Relaxed structures from a DFT study of gaseous Zn(NMe2); name: (dimethylamido)zinc

They can include metastable forms and fragments. An ion may have rearranged or come apart. Learned potentials proposed many of the starting structures.

The neutral form of Zn(NMe2) (2 C, 6 H, 1 N and 1 Zn atoms, doublet), relaxed in ωB97X-D3(BJ):
10
pbc="F F F"
Zn 1.342 -1.825 0.893
C 0.497 0.103 -1.109
N 0.416 -0.339 0.264
C -0.721 0.219 0.959
H -0.398 -0.164 -1.695
H 0.605 1.198 -1.167
H 1.364 -0.336 -1.613
H -0.666 1.319 0.988
H -0.759 -0.132 1.995
H -1.68 -0.043 0.484

The cation of Zn(NMe2) (2 C, 6 H, 1 N and 1 Zn atoms, charge +1, triplet), relaxed in ωB97X-D3(BJ):
10
pbc="F F F"
Zn 1.57 -1.823 0.991
C 0.446 0.085 -1.155
N 0.321 -0.379 0.203
C -0.726 0.235 0.977
H -0.42 -0.271 -1.73
H 0.425 1.181 -1.183
H 1.359 -0.285 -1.62
H -0.421 1.263 1.222
H -0.905 -0.308 1.904
H -1.648 0.301 0.39

The anion of Zn(NMe2) (2 C, 6 H, 1 N and 1 Zn atoms, charge -1, singlet), relaxed in ωB97X-D3(BJ):
10
pbc="F F F"
Zn 1.567 -1.811 1.037
C 0.466 0.092 -1.102
N 0.352 -0.403 0.233
C -0.732 0.217 0.926
H -0.445 -0.086 -1.719
H 0.646 1.189 -1.153
H 1.303 -0.394 -1.622
H -0.629 1.323 1.008
H -0.806 -0.174 1.951
H -1.721 0.047 0.443
